Relaxed structures from a DFT study of Si on In's site at the P core of the 90° Shockley partial in InP (F-43m)

They can include metastable forms and reference structures, such as a clean host or a free molecule. Learned potentials proposed many of the starting structures, and made any amorphous part.

The defect in the dipole's cell (In287P288Si, charge -1), relaxed in r2SCAN:
576
Lattice="20.4103 -20.5032 0.021 22.9027 20.5032 -0.0398 0 0 16.707" pbc="T T T"
P 21.151 -7.261 0
P 28.305 -7.267 0.011
In 23.561 -6.393 -0.001
In 30.702 -6.441 0.032
P 30.774 -3.891 0.041
P 8.854 -3.816 0.003
P 23.725 -3.838 -0.003
In 18.943 -2.99 -0.002
P 19.364 -0.454 -0.005
P 3.536 -0.442 0.049
P 26.506 -0.42 -0.009
In 8.187 0.404 0.025
P 22.07 2.99 -0.004
P 29.329 2.961 0.002
In 31.826 3.691 0.049
In 17.378 3.898 -0.003
In 24.491 3.861 -0.003
P 31.881 6.298 0.005
P 17.443 6.442 0.001
P 24.6 6.42 -0.006
In 19.835 7.283 -0.008
In 27.022 7.269 -0.002
P 12.647 9.794 -0.02
P 19.842 9.834 -0.011
P 27.054 9.831 -0.017
In 15.031 10.655 0.002
In 22.238 10.696 -0.022
In 29.479 10.674 -0.013
P 14.986 13.212 0.028
P 29.444 13.24 -0.033
In 33.153 -3.084 0.183
In 14.547 0.59 0.195
P 33.871 -0.63 0.787
In 12.057 0.594 1.459
P 35.942 -0.629 1.681
P 12.761 -3.723 1.922
In 12.679 -6.303 2.019
P 29.958 -0.477 2.037
In 40.882 0.451 2.015
P 11.424 3.038 2.008
In 35.524 3.717 2.048
In 6.753 3.894 2.023
In 13.787 3.94 2.045
P 35.5 6.316 2.048
In 9.063 7.279 2.026
P 20.814 16.643 2.012
In 23.208 17.507 2.02
P 22.866 20.057 2.03
P 17.626 -17.506 2.061
In 20.034 -16.647 2.076
P 19.914 -14.092 2.079
P 27.081 -14.062 2.061
In 15.024 -13.272 2.08
In 22.32 -13.24 2.082
P 15.038 -10.691 2.08
P 22.289 -10.683 2.083
P 29.447 -10.684 2.077
In 31.858 -9.907 2.088
In 10.218 -9.775 2.095
In 17.466 -9.827 2.085
In 24.688 -9.817 2.088
P 31.847 -7.374 2.096
P 17.525 -7.26 2.094
P 24.727 -7.264 2.09
P 10.237 -7.185 2.087
In 19.954 -6.406 2.09
In 27.126 -6.413 2.094
P 27.233 -3.86 2.088
P 5.22 -3.819 2.09
P 20.114 -3.846 2.099
In 36.496 -3.126 2.051
In 22.544 -2.971 2.084
In 29.626 -3.017 2.115
In 7.646 -2.918 2.129
In 15.291 -2.933 2.058
P 15.908 -0.444 2.117
P 22.897 -0.425 2.095
In 4.785 0.428 2.116
In 18.281 0.422 2.112
In 25.319 0.457 2.063
P 4.39 2.975 2.058
P 18.507 2.98 2.086
P 25.689 3.001 2.089
In 28.146 3.838 2.095
In 20.901 3.852 2.091
P 21.005 6.412 2.084
P 28.235 6.405 2.087
P 13.84 6.475 2.078
In 30.683 7.213 2.096
In 16.242 7.272 2.081
In 23.407 7.281 2.083
P 16.237 9.821 2.086
P 23.436 9.842 2.072
P 30.712 9.803 2.072
In 18.631 10.668 2.074
In 25.848 10.701 2.07
P 18.576 13.221 2.057
P 25.81 13.263 2.055
In 20.964 14.089 2.05
In 28.231 14.122 2.059
In 34.225 -6.542 2.19
P 7.239 -0.378 2.243
P 33.019 2.851 2.201
P 34.156 -4.012 2.315
In 32.3 0.378 2.555
P 12.322 -0.42 3.851
In 37.096 0.428 3.897
P 39.58 -0.434 4.011
P 13.869 -7.185 4.143
In 11.651 -2.888 4.082
In 1.147 0.433 4.136
In 28.822 0.425 4.099
P 14.922 2.972 4.12
P 36.85 2.969 4.107
P 7.873 3.103 4.135
In 39.287 3.836 4.101
In 10.264 3.936 4.107
P 10.255 6.479 4.117
In 34.307 7.233 4.143
P 22.167 13.238 4.141
P 29.514 13.307 4.14
In 24.572 14.095 4.139
P 24.422 16.649 4.12
In 19.63 17.528 4.097
P 21.228 -17.519 4.163
In 23.627 -16.661 4.172
P 16.277 -14.105 4.161
P 23.507 -14.107 4.171
In 25.901 -13.252 4.168
In 18.697 -13.248 4.166
P 11.424 -10.681 4.179
P 18.681 -10.687 4.169
P 25.854 -10.7 4.174
In 28.251 -9.873 4.17
In 13.838 -9.77 4.16
In 21.094 -9.83 4.172
P 21.148 -7.272 4.176
P 28.249 -7.334 4.18
In 30.661 -6.597 4.186
In 16.321 -6.368 4.179
In 23.553 -6.401 4.176
In 9.035 -6.243 4.179
P 30.64 -4.078 4.175
P 37.694 -3.901 4.153
P 16.446 -3.804 4.191
P 23.697 -3.846 4.18
P 9.069 -3.635 4.187
In 3.929 -2.995 4.167
In 18.919 -2.971 4.188
In 26.101 -2.979 4.177
P 3.547 -0.45 4.163
P 26.431 -0.433 4.174
In 14.72 0.397 4.195
In 21.767 0.438 4.214
P 22.08 2.989 4.18
P 29.348 2.95 4.198
In 17.31 3.832 4.163
In 24.497 3.865 4.177
P 31.881 6.339 4.215
P 17.405 6.394 4.171
P 24.614 6.428 4.17
In 12.653 7.284 4.168
In 19.801 7.253 4.169
In 27.035 7.29 4.169
P 12.641 9.822 4.174
P 19.822 9.811 4.161
P 27.08 9.858 4.157
In 15.05 10.61 4.193
In 22.219 10.68 4.158
In 29.51 10.721 4.154
P 15.03 13.146 4.229
In 17.393 14.049 4.156
P 19.346 -0.435 4.252
In 31.849 3.754 4.287
In 32.935 -3.141 4.427
In 8.36 0.585 4.374
P 32.252 -0.653 5.053
In 10.845 0.586 5.648
P 30.212 -0.624 5.986
P 36.18 -0.504 6.037
In 40.822 0.433 6.112
P 17.599 -17.518 6.236
In 20.016 -16.662 6.249
P 15.06 -10.656 6.244
P 5.199 -3.849 6.245
In 29.603 -3.113 6.248
In 36.507 -3.05 6.232
P 4.38 2.981 6.247
P 11.429 3.037 6.173
In 35.642 3.841 6.242
In 13.82 3.856 6.223
P 13.833 6.414 6.24
P 35.561 6.403 6.23
In 9.065 7.275 6.22
P 23.431 9.833 6.245
In 25.844 10.686 6.244
P 18.586 13.207 6.241
P 25.801 13.246 6.227
In 20.966 14.099 6.227
In 28.219 14.1 6.222
P 20.812 16.657 6.203
In 23.206 17.522 6.208
P 22.853 20.074 6.172
P 19.903 -14.104 6.258
P 27.081 -14.067 6.271
In 15.074 -13.224 6.251
In 22.312 -13.25 6.261
P 22.282 -10.691 6.264
P 29.449 -10.682 6.262
In 31.853 -9.881 6.287
In 10.221 -9.771 6.267
In 17.486 -9.814 6.257
In 24.68 -9.825 6.259
P 17.543 -7.254 6.254
P 24.717 -7.271 6.268
P 31.846 -7.343 6.297
P 10.237 -7.183 6.266
In 34.24 -6.542 6.331
In 19.969 -6.402 6.266
In 27.119 -6.44 6.27
In 12.679 -6.303 6.256
P 27.209 -3.888 6.278
P 20.131 -3.847 6.268
P 12.75 -3.718 6.264
In 22.561 -2.975 6.284
In 7.613 -2.926 6.252
In 15.26 -2.916 6.302
P 6.994 -0.436 6.309
P 22.954 -0.435 6.288
In 4.626 0.423 6.288
In 18.12 0.431 6.327
In 25.361 0.461 6.291
P 18.48 2.978 6.259
P 25.69 3.007 6.271
In 20.886 3.843 6.261
In 6.754 3.886 6.251
In 28.133 3.855 6.26
P 20.997 6.405 6.257
P 28.233 6.417 6.262
In 16.229 7.244 6.264
In 23.402 7.272 6.255
In 30.671 7.252 6.285
P 16.24 9.794 6.283
P 30.707 9.83 6.252
In 18.631 10.654 6.252
P 34.197 -4.006 6.44
P 15.659 -0.377 6.422
P 33.226 2.934 6.376
In 33.895 0.457 6.654
P 10.575 -0.439 8.025
In 37.375 0.398 8.1
P 39.759 -0.452 8.247
P 21.215 -17.521 8.342
P 16.283 -14.093 8.344
In 18.703 -13.238 8.35
In 25.894 -13.198 8.343
P 25.876 -10.649 8.349
In 13.849 -9.804 8.342
In 28.279 -9.813 8.346
P 13.905 -7.232 8.32
In 16.347 -6.396 8.348
P 37.65 -3.923 8.344
P 16.503 -3.842 8.348
In 3.96 -2.98 8.342
In 11.274 -2.907 8.254
P 26.662 -0.428 8.297
In 1.103 0.427 8.34
In 29.146 0.432 8.264
P 36.879 2.929 8.308
P 7.931 2.982 8.318
P 29.398 2.976 8.321
P 15 3.105 8.335
In 39.288 3.849 8.301
In 10.291 3.895 8.273
P 10.252 6.444 8.303
P 24.6 6.421 8.349
In 34.31 7.241 8.328
In 12.653 7.253 8.327
In 19.831 7.287 8.346
P 12.644 9.796 8.345
P 19.839 9.839 8.344
P 27.054 9.827 8.337
In 22.236 10.699 8.333
In 29.477 10.678 8.343
P 29.443 13.243 8.322
P 22.18 13.256 8.318
In 17.39 14.036 8.328
In 24.585 14.109 8.315
P 24.448 16.665 8.295
In 19.608 17.494 8.303
In 23.612 -16.658 8.351
P 23.511 -14.097 8.351
P 11.423 -10.674 8.36
P 18.685 -10.675 8.351
In 21.1 -9.818 8.355
P 21.158 -7.257 8.36
P 28.309 -7.26 8.36
In 8.955 -6.372 8.357
In 23.569 -6.389 8.365
In 30.709 -6.429 8.374
P 30.791 -3.866 8.375
P 8.853 -3.815 8.357
P 23.747 -3.83 8.376
In 18.953 -2.984 8.362
In 26.169 -2.96 8.392
P 3.53 -0.441 8.408
P 19.381 -0.449 8.36
In 8.185 0.404 8.382
In 21.793 0.44 8.367
P 22.073 2.992 8.353
In 31.886 3.751 8.438
In 17.375 3.901 8.351
In 24.492 3.863 8.357
P 31.891 6.339 8.367
P 17.441 6.444 8.352
In 27.024 7.264 8.355
In 15.041 10.623 8.372
P 15.007 13.172 8.412
In 33.191 -3.094 8.599
In 14.543 0.592 8.552
P 33.991 -0.641 9.013
In 12.054 0.594 9.814
P 36.004 -0.623 10
P 12.76 -3.723 10.275
P 17.619 -17.508 10.422
In 20.029 -16.648 10.433
P 19.915 -14.092 10.437
P 27.081 -14.055 10.417
In 15.028 -13.277 10.435
In 22.322 -13.234 10.439
P 15.043 -10.693 10.435
P 22.3 -10.676 10.44
P 29.444 -10.672 10.434
In 31.85 -9.892 10.448
In 17.47 -9.825 10.441
In 24.7 -9.805 10.445
P 10.237 -7.185 10.443
P 24.753 -7.249 10.449
In 12.679 -6.303 10.375
P 5.22 -3.818 10.444
In 15.289 -2.931 10.411
P 23 -0.42 10.444
In 25.468 0.44 10.422
In 40.835 0.445 10.377
P 4.39 2.979 10.414
P 11.422 3.038 10.364
P 18.507 2.984 10.438
P 25.715 2.995 10.431
In 35.529 3.694 10.401
In 28.172 3.807 10.446
In 6.753 3.899 10.379
In 13.785 3.94 10.4
In 20.9 3.858 10.444
P 35.51 6.301 10.399
P 21.004 6.416 10.436
P 28.248 6.383 10.431
P 13.84 6.474 10.433
In 9.062 7.287 10.384
In 16.246 7.26 10.442
In 23.407 7.283 10.437
P 23.436 9.844 10.424
P 30.711 9.81 10.43
In 18.635 10.667 10.434
In 25.849 10.7 10.423
P 18.583 13.219 10.425
P 25.811 13.262 10.408
In 20.968 14.091 10.41
In 28.23 14.124 10.414
P 20.826 16.645 10.385
In 23.214 17.515 10.382
P 22.835 20.061 10.384
In 10.22 -9.775 10.455
P 31.828 -7.352 10.458
P 17.534 -7.257 10.45
In 34.218 -6.583 10.548
In 19.964 -6.399 10.45
In 27.154 -6.39 10.452
P 20.134 -3.838 10.46
P 27.332 -3.837 10.484
In 36.468 -3.115 10.459
In 22.568 -2.959 10.458
In 29.743 -2.989 10.502
In 7.645 -2.917 10.483
P 30.067 -0.452 10.454
P 15.907 -0.443 10.47
In 4.78 0.431 10.473
In 18.28 0.425 10.466
In 30.685 7.223 10.462
P 16.247 9.805 10.454
P 7.235 -0.378 10.599
P 33.037 2.825 10.556
P 34.107 -4.041 10.798
In 32.467 0.294 10.807
P 12.32 -0.422 12.204
In 37.005 0.382 12.337
In 11.649 -2.889 12.435
P 39.537 -0.434 12.383
P 21.23 -17.513 12.519
In 23.63 -16.65 12.526
P 16.271 -14.118 12.518
P 23.518 -14.092 12.525
In 18.69 -13.252 12.523
In 25.913 -13.224 12.523
P 11.426 -10.697 12.533
P 18.685 -10.689 12.524
P 25.885 -10.666 12.529
In 13.836 -9.778 12.514
In 21.1 -9.825 12.528
In 28.282 -9.813 12.528
P 21.166 -7.265 12.531
P 28.313 -7.258 12.541
P 13.869 -7.19 12.496
In 16.32 -6.369 12.532
In 23.575 -6.385 12.536
In 9.034 -6.244 12.534
P 37.687 -3.893 12.531
P 16.444 -3.805 12.542
P 23.75 -3.831 12.539
P 9.068 -3.636 12.54
In 3.933 -2.991 12.522
In 18.915 -2.966 12.535
P 3.534 -0.447 12.516
P 26.581 -0.419 12.55
In 1.129 0.436 12.49
In 14.716 0.397 12.546
In 21.796 0.438 12.536
P 36.831 2.941 12.469
P 14.922 2.971 12.472
P 22.089 2.991 12.523
P 7.874 3.105 12.488
In 17.311 3.83 12.518
In 39.265 3.82 12.463
In 10.264 3.94 12.461
In 24.51 3.858 12.522
P 17.408 6.39 12.53
P 24.618 6.423 12.516
P 10.256 6.482 12.471
In 34.312 7.211 12.5
In 12.653 7.287 12.52
In 19.804 7.251 12.524
In 27.041 7.278 12.513
P 12.642 9.827 12.525
P 19.828 9.808 12.518
P 27.082 9.85 12.505
In 22.223 10.68 12.513
In 29.508 10.722 12.511
P 22.172 13.238 12.498
P 29.513 13.307 12.495
In 17.391 14.058 12.516
In 24.575 14.097 12.494
P 24.429 16.651 12.476
In 19.624 17.541 12.457
In 30.721 -6.469 12.56
P 30.928 -3.903 12.593
In 26.165 -2.952 12.563
P 19.365 -0.433 12.591
P 29.356 2.96 12.56
In 31.842 3.735 12.636
P 31.887 6.325 12.564
In 15.055 10.603 12.553
P 15.034 13.139 12.587
Si 33.072 -3.159 12.66
P 33.564 -1.014 12.661
In 29.048 0.4 12.668
In 8.361 0.587 12.726
In 10.846 0.587 14
In 36.447 -2.958 14.55
In 40.794 0.425 14.478
P 11.431 3.037 14.525
P 22.837 20.076 14.529
P 17.594 -17.52 14.594
In 20.011 -16.662 14.603
P 19.907 -14.101 14.611
P 27.083 -14.061 14.623
In 15.043 -13.258 14.604
In 22.316 -13.241 14.613
P 15.047 -10.682 14.596
P 22.297 -10.679 14.616
P 29.452 -10.672 14.614
In 31.854 -9.872 14.635
In 10.221 -9.78 14.617
In 17.474 -9.827 14.608
In 24.697 -9.801 14.612
P 17.537 -7.264 14.604
P 10.236 -7.189 14.618
P 24.756 -7.243 14.622
In 19.963 -6.406 14.613
In 27.16 -6.379 14.63
In 12.676 -6.307 14.607
P 20.124 -3.85 14.611
P 34.082 -3.926 14.572
P 5.201 -3.848 14.599
P 27.358 -3.829 14.623
P 12.748 -3.722 14.616
In 22.552 -2.975 14.616
In 7.614 -2.925 14.605
P 22.951 -0.435 14.619
P 36.137 -0.433 14.555
In 4.626 0.425 14.635
In 25.363 0.454 14.607
P 4.383 2.984 14.599
P 18.484 2.976 14.61
P 25.69 3.004 14.618
In 35.575 3.741 14.601
In 20.892 3.839 14.607
In 6.755 3.891 14.603
In 13.821 3.855 14.575
In 28.134 3.861 14.626
P 35.533 6.332 14.587
P 13.835 6.413 14.59
P 21.001 6.401 14.609
P 28.231 6.422 14.614
In 16.231 7.244 14.621
In 30.674 7.239 14.635
In 9.066 7.283 14.57
In 23.407 7.267 14.604
P 16.243 9.793 14.641
P 23.435 9.828 14.598
P 30.707 9.821 14.604
In 18.634 10.653 14.605
In 25.847 10.682 14.593
P 18.589 13.204 14.594
P 25.803 13.243 14.579
In 20.967 14.101 14.58
In 28.22 14.1 14.577
P 20.816 16.658 14.552
In 23.207 17.527 14.561
P 31.844 -7.333 14.655
In 34.218 -6.491 14.651
In 15.256 -2.917 14.652
In 29.748 -2.874 14.655
P 6.994 -0.436 14.659
P 30.388 -0.425 14.68
In 18.122 0.429 14.664
P 33.151 2.799 14.702
P 15.661 -0.379 14.769
In 33.548 0.224 14.91
P 10.577 -0.438 16.377
In 37.378 0.427 16.536
P 37.625 -3.916 16.626
In 11.275 -2.908 16.606
P 39.758 -0.449 16.635
In 28.954 0.41 16.575
In 10.292 3.895 16.624
P 24.449 16.662 16.644
In 19.587 17.497 16.635
P 21.217 -17.521 16.692
In 23.613 -16.658 16.702
P 16.28 -14.087 16.697
P 23.511 -14.098 16.702
In 18.7 -13.236 16.7
In 25.893 -13.199 16.696
P 11.416 -10.691 16.709
P 18.681 -10.675 16.701
P 25.874 -10.651 16.703
In 13.84 -9.815 16.69
In 21.097 -9.82 16.702
In 28.277 -9.817 16.701
P 13.899 -7.241 16.671
In 8.956 -6.373 16.708
In 16.34 -6.402 16.697
P 16.495 -3.848 16.696
In 3.961 -2.981 16.695
In 26.141 -2.959 16.684
In 1.111 0.427 16.684
In 21.769 0.441 16.691
P 36.873 2.95 16.684
P 7.933 2.982 16.668
P 15.002 3.104 16.687
In 39.282 3.858 16.654
P 10.255 6.444 16.65
In 34.294 7.22 16.67
In 12.657 7.251 16.676
P 22.181 13.253 16.669
In 17.379 14.045 16.667
In 24.586 14.106 16.666
